Relaxed structures from a DFT study of the bcc Mo(110) / about 4 Å of melt-quenched MoO3 / bcc Mo(110) junction

They can include metastable forms and reference structures, such as a clean host or a free molecule. Learned potentials proposed many of the starting structures, and made any amorphous part.

The stack (Mo126O18), relaxed in r2SCAN under constraints:
144
Lattice="8.9118 0 0 -4.4559 9.4524 0 0 0 37" pbc="T T F"
Mo 2.228 0 6.5
Mo 6.684 0 6.5
Mo 0 1.575 6.5
Mo 4.456 1.575 6.5
Mo 2.228 3.151 6.5
Mo 6.684 3.151 6.5
Mo 0 4.726 6.5
Mo 4.456 4.726 6.5
Mo -2.228 6.302 6.5
Mo 2.228 6.302 6.5
Mo 0 7.877 6.5
Mo 4.456 7.877 6.5
Mo 0 0 8.728
Mo 4.456 0 8.728
Mo 2.228 1.575 8.728
Mo 6.684 1.575 8.728
Mo 0 3.151 8.728
Mo 4.456 3.151 8.728
Mo -2.228 4.726 8.728
Mo 2.228 4.726 8.728
Mo 0 6.302 8.728
Mo 4.456 6.302 8.728
Mo -2.228 7.877 8.728
Mo 2.228 7.877 8.728
Mo -0.002 1.57 10.937
Mo 4.464 1.577 10.946
Mo -0.007 7.855 10.94
Mo 2.23 3.16 10.953
Mo 6.679 3.157 10.966
Mo -0.002 4.715 10.962
Mo 4.454 4.738 10.955
Mo -2.229 6.292 10.971
Mo 2.216 6.296 10.96
Mo 4.466 7.868 10.959
Mo -2.235 9.446 10.958
Mo 2.231 9.443 10.952
Mo 2.205 1.56 13.144
Mo 6.734 1.563 13.189
Mo -0.003 3.159 13.189
Mo 4.448 3.168 13.194
Mo -2.225 4.728 13.232
Mo 2.208 4.745 13.21
Mo -0.005 6.31 13.215
Mo 4.409 6.311 13.2
Mo -2.242 7.876 13.201
Mo 2.246 7.859 13.15
Mo 0.006 9.45 13.153
Mo 4.454 9.436 13.231
Mo 4.51 1.536 15.188
Mo 0.045 7.884 15.303
Mo 2.258 0.038 15.394
Mo 0.06 1.642 15.418
Mo 6.654 3.043 15.42
Mo 2.231 3.11 15.362
Mo -2.349 6.302 15.39
Mo 2.116 9.278 15.419
Mo -0.013 4.679 15.52
Mo 4.471 4.778 15.478
Mo 4.476 7.92 15.499
Mo 2.191 6.239 15.614
O 6.025 1.364 16.526
O 3.125 1.687 16.644
O 0.668 0.108 16.708
O -0.672 3.044 16.755
O 2.857 7.924 16.853
O -1.129 8.353 16.943
O 5.432 3.812 16.971
O -1.208 5.627 16.985
O 2.26 5.315 17.515
Mo 3.437 3.396 17.775
Mo 0.927 3.674 17.814
Mo -2.91 8.201 18.03
Mo 6.003 5.505 18.1
Mo 3.678 6.69 18.276
Mo -0.55 6.987 18.319
O 4.301 4.83 19.031
O 0.163 5.266 19.241
O 4.311 8.431 19.172
O 2.222 0.468 19.29
O 4.492 2.23 19.298
O 0.111 2.339 19.329
O 0.234 8.604 19.325
O 2.291 3.712 19.417
O 6.776 3.877 19.363
Mo 0.846 6.939 20.524
Mo 0.731 0.723 20.646
Mo 5.358 0.662 20.593
Mo 7.434 2.276 20.631
Mo -1.479 5.425 20.575
Mo 5.273 7.005 20.564
Mo -1.453 8.517 20.558
Mo 3.005 2.096 20.677
Mo 5.242 3.728 20.689
Mo 3.036 5.337 20.697
Mo 2.976 8.559 20.734
Mo 0.809 3.812 20.804
Mo 2.951 0.62 22.848
Mo -1.515 3.785 22.844
Mo -1.481 6.94 22.831
Mo 2.976 6.959 22.838
Mo 7.402 0.642 22.875
Mo 0.707 2.214 22.868
Mo 5.176 2.201 22.863
Mo 2.959 3.784 22.895
Mo 0.728 5.389 22.883
Mo 5.191 5.376 22.855
Mo -3.723 8.531 22.867
Mo 0.717 8.524 22.86
Mo 0.708 0.641 25.102
Mo 5.158 0.644 25.103
Mo 2.933 2.219 25.095
Mo 7.39 2.229 25.101
Mo 0.697 3.803 25.111
Mo 5.169 3.797 25.094
Mo -1.523 5.386 25.102
Mo 2.935 5.377 25.11
Mo 5.162 6.946 25.083
Mo 0.717 6.951 25.095
Mo -1.524 8.522 25.103
Mo 2.928 8.524 25.101
Mo 2.933 0.647 27.326
Mo 7.389 0.647 27.326
Mo 0.705 2.222 27.326
Mo 5.161 2.222 27.326
Mo -1.523 3.798 27.326
Mo 2.933 3.798 27.326
Mo 0.705 5.373 27.326
Mo 5.161 5.373 27.326
Mo -1.523 6.948 27.326
Mo 2.933 6.948 27.326
Mo -3.75 8.524 27.326
Mo 0.705 8.524 27.326
Mo 0.705 0.647 29.554
Mo 5.161 0.647 29.554
Mo 2.933 2.222 29.554
Mo 7.389 2.222 29.554
Mo 0.705 3.798 29.554
Mo 5.161 3.798 29.554
Mo -1.523 5.373 29.554
Mo 2.933 5.373 29.554
Mo 0.705 6.948 29.554
Mo 5.161 6.948 29.554
Mo -1.523 8.524 29.554
Mo 2.933 8.524 29.554

The stack (Mo126O18), relaxed in r2SCAN under constraints:
144
Lattice="8.9118 0 0 -4.4559 9.4524 0 0 0 37" pbc="T T F"
Mo 2.228 0 6.5
Mo 6.684 0 6.5
Mo 0 1.575 6.5
Mo 4.456 1.575 6.5
Mo 2.228 3.151 6.5
Mo 6.684 3.151 6.5
Mo 0 4.726 6.5
Mo 4.456 4.726 6.5
Mo -2.228 6.302 6.5
Mo 2.228 6.302 6.5
Mo 0 7.877 6.5
Mo 4.456 7.877 6.5
Mo 0 0 8.728
Mo 4.456 0 8.728
Mo 2.228 1.575 8.728
Mo 6.684 1.575 8.728
Mo 0 3.151 8.728
Mo 4.456 3.151 8.728
Mo -2.228 4.726 8.728
Mo 2.228 4.726 8.728
Mo 0 6.302 8.728
Mo 4.456 6.302 8.728
Mo -2.228 7.877 8.728
Mo 2.228 7.877 8.728
Mo 0.009 1.579 10.94
Mo 4.447 1.575 10.946
Mo 0.008 4.725 10.945
Mo 0.011 7.869 10.946
Mo 6.684 3.145 10.959
Mo 2.217 3.154 10.964
Mo 4.455 4.721 10.964
Mo -2.233 6.295 10.953
Mo 2.228 6.299 10.963
Mo 4.455 7.869 10.957
Mo -2.22 9.446 10.965
Mo 2.21 9.442 10.963
Mo 4.44 0.004 13.245
Mo 2.231 1.605 13.183
Mo 6.669 1.58 13.151
Mo -0.014 3.138 13.203
Mo 4.41 3.173 13.214
Mo 2.203 4.74 13.223
Mo 6.674 4.721 13.15
Mo -0.027 6.303 13.187
Mo 4.417 6.312 13.204
Mo -2.214 7.893 13.156
Mo 2.204 7.878 13.22
Mo 4.433 9.428 13.163
Mo 2.099 0.066 15.326
Mo -0.025 1.586 15.292
Mo -2.307 6.356 15.308
Mo 4.436 1.45 15.389
Mo 6.571 3.143 15.381
Mo -0.06 4.668 15.405
Mo 4.469 4.697 15.371
Mo 4.504 7.939 15.389
Mo 2.185 9.425 15.418
Mo 2.092 6.297 15.461
Mo -0.055 7.751 15.492
Mo 2.189 3.13 15.567
O 7.343 1.687 16.622
O 0.576 9.352 16.596
O 2.933 1.509 16.724
O 2.885 7.897 16.689
O 2.915 4.819 16.773
O -1.359 6.985 17.049
O 5.363 3.863 17.084
O -3.333 8.85 17.188
O 0.007 4.713 17.414
Mo -1.978 5.028 17.538
Mo -0.175 2.741 17.768
Mo 1.513 1.202 18.168
Mo 4.172 5.199 18.361
Mo -2.9 7.252 18.414
Mo 3.667 8.211 18.621
O 8.368 0.787 18.672
O 2.659 6.401 19
O 7.27 3.216 19.056
O 2.911 2.134 19.383
O -1.604 5.881 19.402
O 5.384 0.679 19.541
O -1.497 8.527 19.485
O 0.836 3.854 19.555
O 5.101 3.949 19.575
Mo 5.983 2.353 20.585
Mo 1.439 5.555 20.65
Mo 8.291 0.634 20.715
Mo 3.724 0.682 20.721
Mo 1.446 2.28 20.797
Mo -0.73 3.783 20.843
Mo 5.89 5.466 20.849
Mo 3.718 6.918 20.755
Mo -0.588 7.087 20.801
Mo 1.559 8.656 20.766
Mo 3.676 3.741 20.912
Mo -3.028 8.585 20.874
Mo 5.927 0.682 22.927
Mo 1.459 0.687 23.036
Mo 3.687 2.22 22.999
Mo -0.794 2.265 22.962
Mo 5.902 3.822 22.997
Mo 1.439 3.857 23.019
Mo -0.759 5.42 22.97
Mo 3.647 5.377 23.016
Mo -3.001 6.991 23.001
Mo 1.483 6.981 23.008
Mo -0.75 8.549 23.012
Mo 3.67 8.549 23.03
Mo 3.68 0.691 25.239
Mo 8.107 0.682 25.239
Mo 1.431 2.261 25.234
Mo 5.9 2.253 25.23
Mo -0.795 3.831 25.226
Mo 3.664 3.84 25.23
Mo 1.421 5.417 25.232
Mo 5.896 5.407 25.234
Mo -0.798 6.991 25.236
Mo 3.672 6.987 25.24
Mo -3.02 8.564 25.241
Mo 1.439 8.555 25.236
Mo 1.434 0.679 27.462
Mo 5.89 0.679 27.462
Mo -0.794 2.254 27.462
Mo 3.662 2.254 27.462
Mo 1.434 3.83 27.462
Mo 5.89 3.83 27.462
Mo -0.794 5.405 27.462
Mo 3.662 5.405 27.462
Mo -3.022 6.98 27.462
Mo 1.434 6.98 27.462
Mo -0.794 8.556 27.462
Mo 3.662 8.556 27.462
Mo 3.662 0.679 29.69
Mo 8.118 0.679 29.69
Mo 1.434 2.254 29.69
Mo 5.89 2.254 29.69
Mo -0.794 3.83 29.69
Mo 3.662 3.83 29.69
Mo 1.434 5.405 29.69
Mo 5.89 5.405 29.69
Mo -0.794 6.98 29.69
Mo 3.662 6.98 29.69
Mo -3.022 8.556 29.69
Mo 1.434 8.556 29.69

The stack (Mo126O18), relaxed in r2SCAN under constraints:
144
Lattice="8.9118 0 0 -4.4559 9.4524 0 0 0 37" pbc="T T F"
Mo 2.228 0 6.5
Mo 6.684 0 6.5
Mo 0 1.575 6.5
Mo 4.456 1.575 6.5
Mo 2.228 3.151 6.5
Mo 6.684 3.151 6.5
Mo 0 4.726 6.5
Mo 4.456 4.726 6.5
Mo -2.228 6.302 6.5
Mo 2.228 6.302 6.5
Mo 0 7.877 6.5
Mo 4.456 7.877 6.5
Mo 0 0 8.728
Mo 4.456 0 8.728
Mo 2.228 1.575 8.728
Mo 6.684 1.575 8.728
Mo 0 3.151 8.728
Mo 4.456 3.151 8.728
Mo -2.228 4.726 8.728
Mo 2.228 4.726 8.728
Mo 0 6.302 8.728
Mo 4.456 6.302 8.728
Mo -2.228 7.877 8.728
Mo 2.228 7.877 8.728
Mo 2.222 0.003 10.949
Mo 0.001 4.725 10.948
Mo -0.003 1.576 10.956
Mo 4.455 1.584 10.953
Mo 6.682 3.146 10.951
Mo 2.236 3.153 10.96
Mo 4.451 4.74 10.952
Mo -2.225 6.297 10.958
Mo 2.226 6.298 10.954
Mo 0 7.877 10.953
Mo 4.452 7.884 10.956
Mo 2.232 9.449 10.955
Mo 2.189 1.576 13.229
Mo 6.689 1.564 13.215
Mo -0.004 3.137 13.166
Mo 4.437 3.143 13.182
Mo 2.187 4.721 13.198
Mo 6.645 4.744 13.168
Mo -0.012 6.299 13.176
Mo 4.409 6.29 13.175
Mo -2.274 7.873 13.178
Mo 2.224 7.876 13.22
Mo -0.019 9.451 13.173
Mo 4.43 9.443 13.257
Mo -0.062 7.957 15.224
Mo 4.411 1.588 15.331
Mo 6.632 3.099 15.281
Mo -2.342 6.372 15.303
Mo 2.14 3.103 15.372
Mo -0.111 4.674 15.376
Mo 4.301 4.83 15.432
Mo 4.383 7.947 15.447
Mo 2.205 0.031 15.494
Mo -0.095 1.572 15.533
Mo 2.181 6.296 15.466
Mo 2.047 9.403 15.573
O 5.064 3.21 16.556
O 0.581 0.009 16.666
O 0.61 3.194 16.697
O 2.966 1.624 16.772
O 7.15 1.71 16.767
O -1.484 7.725 16.769
O 0.691 5.947 16.923
O 2.952 7.629 16.855
O 5.141 6.124 16.97
O -1.553 4.625 17.094
Mo 0.083 7.41 18.112
Mo 3.451 5.962 18.204
Mo 6.168 3.167 18.31
Mo 0.11 4.571 18.364
Mo -2.198 6.174 18.367
O 0.26 9.296 18.427
Mo 4.229 1.71 18.505
O 2.066 4.574 18.601
O 4.296 3.921 18.8
O 1.855 6.994 19.007
O -0.943 3.012 19.25
O -3.087 7.805 19.306
O 3.409 9.414 19.371
O 1.28 1.502 19.469
Mo 7.086 1.44 20.501
Mo -1.663 4.612 20.528
Mo 2.854 4.634 20.492
Mo 5.028 6.311 20.549
Mo 0.437 9.416 20.529
Mo 0.551 6.262 20.564
Mo 2.798 7.876 20.564
Mo -3.871 9.372 20.57
Mo 0.582 2.995 20.664
Mo 4.945 3.15 20.706
Mo -1.6 7.755 20.703
Mo 2.811 1.511 20.754
Mo 0.541 1.494 22.833
Mo 7.253 3.071 22.824
Mo 0.584 4.648 22.793
Mo 5.034 4.679 22.846
Mo -1.646 6.227 22.809
Mo 2.807 6.223 22.781
Mo 0.615 7.794 22.83
Mo 5.013 7.808 22.82
Mo -1.645 9.37 22.847
Mo 2.785 9.387 22.783
Mo 5.042 1.496 22.881
Mo 2.79 3.084 22.87
Mo 0.584 6.231 25.038
Mo 5.041 6.231 25.048
Mo 2.802 1.509 25.068
Mo 7.264 1.507 25.065
Mo 0.578 3.085 25.069
Mo 5.038 3.087 25.061
Mo -1.636 4.65 25.066
Mo 2.81 4.668 25.057
Mo -1.645 7.801 25.066
Mo 2.811 7.807 25.061
Mo -3.882 9.378 25.055
Mo 0.583 9.376 25.055
Mo 0.581 1.504 27.288
Mo 5.037 1.504 27.288
Mo 2.809 3.079 27.288
Mo 7.265 3.079 27.288
Mo 0.581 4.654 27.288
Mo 5.037 4.654 27.288
Mo -1.647 6.23 27.288
Mo 2.809 6.23 27.288
Mo 0.581 7.805 27.288
Mo 5.037 7.805 27.288
Mo -1.647 9.381 27.288
Mo 2.809 9.381 27.288
Mo 2.809 1.504 29.516
Mo 7.265 1.504 29.516
Mo 0.581 3.079 29.516
Mo 5.037 3.079 29.516
Mo -1.647 4.654 29.516
Mo 2.809 4.654 29.516
Mo 0.581 6.23 29.516
Mo 5.037 6.23 29.516
Mo -1.647 7.805 29.516
Mo 2.809 7.805 29.516
Mo -3.875 9.381 29.516
Mo 0.581 9.381 29.516

The stack (Mo126O18, net moment 0.6 μB), relaxed in r2SCAN under constraints:
144
Lattice="8.9118 0 0 -4.4559 9.4524 0 0 0 37" pbc="T T F"
Mo 2.228 0 6.5
Mo 6.684 0 6.5
Mo 0 1.575 6.5
Mo 4.456 1.575 6.5
Mo 2.228 3.151 6.5
Mo 6.684 3.151 6.5
Mo 0 4.726 6.5
Mo 4.456 4.726 6.5
Mo -2.228 6.302 6.5
Mo 2.228 6.302 6.5
Mo 0 7.877 6.5
Mo 4.456 7.877 6.5
Mo 0 0 8.728
Mo 4.456 0 8.728
Mo 2.228 1.575 8.728
Mo 6.684 1.575 8.728
Mo 0 3.151 8.728
Mo 4.456 3.151 8.728
Mo -2.228 4.726 8.728
Mo 2.228 4.726 8.728
Mo 0 6.302 8.728
Mo 4.456 6.302 8.728
Mo -2.228 7.877 8.728
Mo 2.228 7.877 8.728
Mo 2.222 0.003 10.948
Mo 6.683 3.147 10.95
Mo 0.002 4.726 10.948
Mo -0.003 1.577 10.956
Mo 4.457 1.584 10.953
Mo 2.238 3.154 10.96
Mo 4.451 4.741 10.951
Mo -2.224 6.297 10.957
Mo 2.226 6.298 10.954
Mo 0 7.878 10.953
Mo 4.453 7.885 10.955
Mo 2.232 9.449 10.955
Mo 2.191 1.576 13.228
Mo 6.691 1.564 13.215
Mo -0.001 3.137 13.164
Mo 4.44 3.143 13.179
Mo 2.187 4.72 13.198
Mo 6.648 4.745 13.165
Mo -0.012 6.3 13.176
Mo 4.411 6.29 13.172
Mo -2.273 7.873 13.177
Mo 2.225 7.876 13.215
Mo -0.018 9.45 13.172
Mo 4.432 9.441 13.254
Mo -0.056 7.956 15.224
Mo 4.414 1.585 15.33
Mo 6.637 3.109 15.278
Mo -2.343 6.375 15.302
Mo 2.144 3.101 15.37
Mo -0.11 4.674 15.38
Mo 4.308 4.826 15.421
Mo 4.382 7.95 15.443
Mo 2.208 0.027 15.494
Mo -0.088 1.574 15.53
Mo 2.185 6.298 15.461
Mo 2.044 9.421 15.556
O 5.069 3.208 16.549
O 0.582 0.009 16.664
O 0.614 3.193 16.696
O 2.971 1.623 16.773
O 7.154 1.709 16.758
O -1.474 7.716 16.77
O 0.699 5.944 16.925
O 2.972 7.594 16.869
O 5.15 6.099 16.977
O -1.546 4.62 17.103
Mo 0.094 7.406 18.117
Mo 3.454 5.94 18.186
Mo 6.169 3.161 18.307
Mo 0.115 4.566 18.368
Mo -2.195 6.168 18.374
O 0.248 9.291 18.433
Mo 4.227 1.708 18.509
O 2.069 4.561 18.604
O 4.304 3.915 18.791
O 1.868 6.987 19.016
O -0.944 3.01 19.255
O -3.088 7.8 19.309
O 3.408 9.416 19.375
O 1.279 1.504 19.473
Mo 7.081 1.441 20.502
Mo -1.666 4.613 20.526
Mo 2.848 4.635 20.502
Mo 0.435 9.418 20.533
Mo 0.554 6.264 20.57
Mo 5.018 6.319 20.559
Mo 2.794 7.884 20.574
Mo -3.872 9.373 20.573
Mo 0.58 2.996 20.669
Mo 4.941 3.155 20.704
Mo -1.601 7.756 20.704
Mo 2.81 1.514 20.759
Mo 0.54 1.494 22.836
Mo 7.25 3.072 22.826
Mo 0.581 4.649 22.797
Mo 5.033 4.679 22.846
Mo -1.649 6.228 22.809
Mo 2.804 6.224 22.787
Mo 0.613 7.796 22.833
Mo 5.013 7.809 22.825
Mo -1.646 9.372 22.849
Mo 2.784 9.387 22.787
Mo 5.041 1.498 22.883
Mo 2.789 3.086 22.872
Mo 0.582 6.231 25.039
Mo 5.041 6.232 25.049
Mo 2.801 1.509 25.069
Mo 7.263 1.508 25.066
Mo 0.577 3.085 25.07
Mo 5.037 3.088 25.062
Mo -1.637 4.651 25.067
Mo 2.809 4.669 25.058
Mo -1.646 7.801 25.068
Mo 2.81 7.808 25.062
Mo -3.884 9.379 25.055
Mo 0.582 9.377 25.056
Mo 0.581 1.504 27.288
Mo 5.037 1.504 27.288
Mo 2.809 3.079 27.288
Mo 7.265 3.079 27.288
Mo 0.581 4.654 27.288
Mo 5.037 4.654 27.288
Mo -1.647 6.23 27.288
Mo 2.809 6.23 27.288
Mo 0.581 7.805 27.288
Mo 5.037 7.805 27.288
Mo -1.647 9.381 27.288
Mo 2.809 9.381 27.288
Mo 2.809 1.504 29.516
Mo 7.265 1.504 29.516
Mo 0.581 3.079 29.516
Mo 5.037 3.079 29.516
Mo -1.647 4.654 29.516
Mo 2.809 4.654 29.516
Mo 0.581 6.23 29.516
Mo 5.037 6.23 29.516
Mo -1.647 7.805 29.516
Mo 2.809 7.805 29.516
Mo -3.875 9.381 29.516
Mo 0.581 9.381 29.516

The stack (Mo126O18), relaxed in r2SCAN under constraints:
144
Lattice="8.9118 0 0 -4.4559 9.4524 0 0 0 37" pbc="T T F"
Mo 2.228 0 6.5
Mo 6.684 0 6.5
Mo 0 1.575 6.5
Mo 4.456 1.575 6.5
Mo 2.228 3.151 6.5
Mo 6.684 3.151 6.5
Mo 0 4.726 6.5
Mo 4.456 4.726 6.5
Mo -2.228 6.302 6.5
Mo 2.228 6.302 6.5
Mo 0 7.877 6.5
Mo 4.456 7.877 6.5
Mo 0 0 8.728
Mo 4.456 0 8.728
Mo 2.228 1.575 8.728
Mo 6.684 1.575 8.728
Mo 0 3.151 8.728
Mo 4.456 3.151 8.728
Mo -2.228 4.726 8.728
Mo 2.228 4.726 8.728
Mo 0 6.302 8.728
Mo 4.456 6.302 8.728
Mo -2.228 7.877 8.728
Mo 2.228 7.877 8.728
Mo -0.001 1.57 10.94
Mo 4.465 1.576 10.946
Mo -0.007 7.855 10.942
Mo 2.23 3.158 10.955
Mo 6.679 3.154 10.964
Mo -0.001 4.714 10.961
Mo 4.454 4.738 10.955
Mo -2.229 6.292 10.972
Mo 2.216 6.297 10.959
Mo 4.467 7.868 10.962
Mo -2.235 9.446 10.96
Mo 2.231 9.443 10.955
Mo 2.207 1.559 13.147
Mo 6.736 1.563 13.191
Mo -0.006 3.158 13.19
Mo 4.451 3.168 13.188
Mo -2.221 4.727 13.223
Mo 2.204 4.743 13.208
Mo -0.004 6.312 13.215
Mo 4.407 6.312 13.196
Mo -2.241 7.876 13.207
Mo 2.246 7.859 13.155
Mo 4.454 9.437 13.241
Mo 0.005 9.451 13.156
Mo 4.512 1.537 15.188
Mo 0.048 7.882 15.309
Mo 2.254 0.033 15.402
Mo 0.071 1.663 15.435
Mo 6.644 3.049 15.423
Mo 2.231 3.095 15.362
Mo 4.47 4.766 15.434
Mo -2.347 6.292 15.378
Mo 2.117 9.275 15.425
Mo -0.019 4.689 15.515
Mo 4.478 7.917 15.509
Mo 2.189 6.23 15.615
O 6.029 1.371 16.527
O 0.665 0.107 16.716
O 3.132 1.686 16.652
O -0.683 3.061 16.76
O 2.859 7.924 16.864
O -1.131 8.35 16.949
O 5.409 3.841 16.977
O -1.215 5.634 16.991
O 2.324 5.292 17.502
Mo 3.466 3.384 17.799
Mo 0.925 3.69 17.813
Mo -2.91 8.209 18.045
Mo 6.002 5.523 18.112
Mo 3.676 6.715 18.304
Mo -0.548 6.99 18.328
O 4.304 4.842 19.052
O 4.319 8.461 19.195
O 2.229 0.482 19.307
O 4.497 2.228 19.312
O 0.165 5.273 19.263
O 0.232 8.609 19.337
O 0.106 2.342 19.352
O 2.285 3.693 19.416
O 6.773 3.885 19.377
Mo 0.846 6.944 20.537
Mo 5.361 0.662 20.61
Mo 7.431 2.282 20.65
Mo -1.481 5.432 20.587
Mo 5.274 7.018 20.584
Mo -1.452 8.521 20.57
Mo 0.731 0.729 20.658
Mo 3.008 2.094 20.695
Mo 5.243 3.734 20.707
Mo 3.035 5.337 20.711
Mo 0.812 3.812 20.814
Mo 2.975 8.562 20.75
Mo -1.479 6.944 22.847
Mo 2.951 0.624 22.864
Mo 7.404 0.646 22.892
Mo 0.709 2.219 22.884
Mo 5.177 2.205 22.88
Mo -1.513 3.79 22.859
Mo 2.96 3.789 22.909
Mo 0.727 5.393 22.897
Mo 5.191 5.38 22.871
Mo 2.976 6.961 22.852
Mo -3.723 8.534 22.885
Mo 0.717 8.527 22.876
Mo 0.71 0.645 25.118
Mo 5.159 0.648 25.118
Mo 2.933 2.223 25.111
Mo 7.391 2.233 25.117
Mo 0.698 3.807 25.126
Mo 5.17 3.802 25.109
Mo -1.523 5.39 25.118
Mo 2.936 5.381 25.125
Mo 0.718 6.955 25.11
Mo 5.162 6.951 25.098
Mo -1.524 8.526 25.119
Mo 2.928 8.529 25.117
Mo 2.934 0.651 27.341
Mo 7.39 0.651 27.341
Mo 0.706 2.227 27.341
Mo 5.162 2.227 27.341
Mo -1.522 3.802 27.341
Mo 2.934 3.802 27.341
Mo 0.706 5.377 27.341
Mo 5.162 5.377 27.341
Mo -1.522 6.953 27.341
Mo 2.934 6.953 27.341
Mo -3.75 8.528 27.341
Mo 0.706 8.528 27.341
Mo 0.706 0.651 29.569
Mo 5.162 0.651 29.569
Mo 2.934 2.227 29.569
Mo 7.39 2.227 29.569
Mo 0.706 3.802 29.569
Mo 5.162 3.802 29.569
Mo -1.522 5.377 29.569
Mo 2.934 5.377 29.569
Mo 0.706 6.953 29.569
Mo 5.162 6.953 29.569
Mo -1.522 8.528 29.569
Mo 2.934 8.528 29.569

One of the parted halves (Mo63O10), relaxed in r2SCAN with the first 24 atoms held:
73
Lattice="8.9118 0 0 -4.4559 9.4524 0 0 0 37" pbc="T T F"
Mo 2.228 0 6.5
Mo 6.684 0 6.5
Mo 0 1.575 6.5
Mo 4.456 1.575 6.5
Mo 2.228 3.151 6.5
Mo 6.684 3.151 6.5
Mo 0 4.726 6.5
Mo 4.456 4.726 6.5
Mo -2.228 6.302 6.5
Mo 2.228 6.302 6.5
Mo 0 7.877 6.5
Mo 4.456 7.877 6.5
Mo 0 0 8.728
Mo 4.456 0 8.728
Mo 2.228 1.575 8.728
Mo 6.684 1.575 8.728
Mo 0 3.151 8.728
Mo 4.456 3.151 8.728
Mo -2.228 4.726 8.728
Mo 2.228 4.726 8.728
Mo 0 6.302 8.728
Mo 4.456 6.302 8.728
Mo -2.228 7.877 8.728
Mo 2.228 7.877 8.728
Mo 0.003 1.58 10.942
Mo 0.009 4.73 10.937
Mo -2.23 6.304 10.95
Mo 0.007 7.883 10.95
Mo 2.231 0.01 10.952
Mo 6.667 0 10.962
Mo 4.442 1.582 10.958
Mo 6.682 3.145 10.974
Mo 2.228 3.162 10.975
Mo 4.462 4.724 10.962
Mo 2.233 6.306 10.952
Mo 4.449 7.869 10.95
Mo -2.214 7.868 13.119
Mo 4.459 0.003 13.219
Mo 2.242 1.608 13.193
Mo 6.633 1.575 13.184
Mo 0 3.136 13.198
Mo 2.225 4.741 13.194
Mo 6.678 4.712 13.153
Mo 0 6.305 13.173
Mo 4.412 6.302 13.199
Mo 2.192 7.882 13.218
Mo 4.425 9.427 13.162
Mo 4.432 3.169 13.278
Mo -0.04 1.571 15.239
Mo -0.039 4.73 15.324
Mo -2.259 6.389 15.267
Mo -2.32 9.442 15.258
Mo 4.547 4.779 15.419
Mo 4.458 7.936 15.39
Mo 4.364 1.485 15.521
Mo 6.632 3.161 15.479
Mo 2.184 6.314 15.48
Mo -0.083 7.859 15.484
Mo 2.18 9.447 15.476
Mo 2.26 3.199 15.64
O 2.906 4.865 16.621
O 2.859 7.864 16.596
O 7.401 1.594 16.746
O 0.568 9.387 16.687
O -3.448 8.989 17
O 3.346 2.205 17.148
O 5.614 4.054 17.068
O -1.419 6.961 17.062
O 0.197 4.89 17.358
Mo 1.751 1.225 17.494
Mo -0.136 2.905 17.477
Mo -1.753 5.115 17.571
O -1.295 3.676 18.813

One of the parted halves (Mo63O8), relaxed in r2SCAN with the first 24 atoms held:
71
Lattice="8.9118 0 0 -4.4559 9.4524 0 0 0 37" pbc="T T F"
Mo 1.434 0.679 27.462
Mo 5.89 0.679 27.462
Mo -0.794 2.254 27.462
Mo 3.662 2.254 27.462
Mo 1.434 3.83 27.462
Mo 5.89 3.83 27.462
Mo -0.794 5.405 27.462
Mo 3.662 5.405 27.462
Mo -3.022 6.98 27.462
Mo 1.434 6.98 27.462
Mo -0.794 8.556 27.462
Mo 3.662 8.556 27.462
Mo 3.662 0.679 29.69
Mo 8.118 0.679 29.69
Mo 1.434 2.254 29.69
Mo 5.89 2.254 29.69
Mo -0.794 3.83 29.69
Mo 3.662 3.83 29.69
Mo 1.434 5.405 29.69
Mo 5.89 5.405 29.69
Mo -0.794 6.98 29.69
Mo 3.662 6.98 29.69
Mo -3.022 8.556 29.69
Mo 1.434 8.556 29.69
O 8.153 0.587 18.624
Mo 4.26 5.16 18.622
Mo 3.669 8.177 18.703
Mo -3.061 6.957 18.822
O 2.672 6.292 18.927
O 5.152 3.536 19.064
O -1.501 8.486 19.506
O 5.349 0.649 19.587
O 2.934 2.236 19.594
O 0.823 3.954 19.595
O -1.435 5.58 19.551
Mo 8.264 0.693 20.615
Mo 3.632 0.659 20.701
Mo 5.982 2.319 20.668
Mo 1.481 5.555 20.673
Mo 1.357 2.343 20.784
Mo 3.809 3.69 20.805
Mo -0.815 3.9 20.77
Mo 3.671 6.933 20.822
Mo -0.568 7.058 20.791
Mo 1.502 8.656 20.836
Mo 5.905 5.455 20.909
Mo -3.053 8.609 20.875
Mo 1.448 3.82 22.935
Mo 1.434 0.691 23.02
Mo 5.927 0.667 22.954
Mo 3.684 2.222 22.983
Mo -0.813 2.267 23.003
Mo 5.908 3.8 23.023
Mo -0.753 5.402 22.979
Mo 3.656 5.37 23.018
Mo -3.008 6.986 22.985
Mo 1.473 6.959 23.026
Mo -0.77 8.551 23.006
Mo 3.662 8.578 23.033
Mo 3.677 0.691 25.229
Mo 8.102 0.692 25.235
Mo 1.433 2.268 25.232
Mo 5.884 2.263 25.24
Mo -0.775 3.832 25.223
Mo 3.648 3.84 25.22
Mo 1.427 5.422 25.239
Mo 5.898 5.41 25.24
Mo -0.804 6.991 25.233
Mo 3.679 6.987 25.236
Mo -3.026 8.58 25.248
Mo 1.432 8.566 25.243
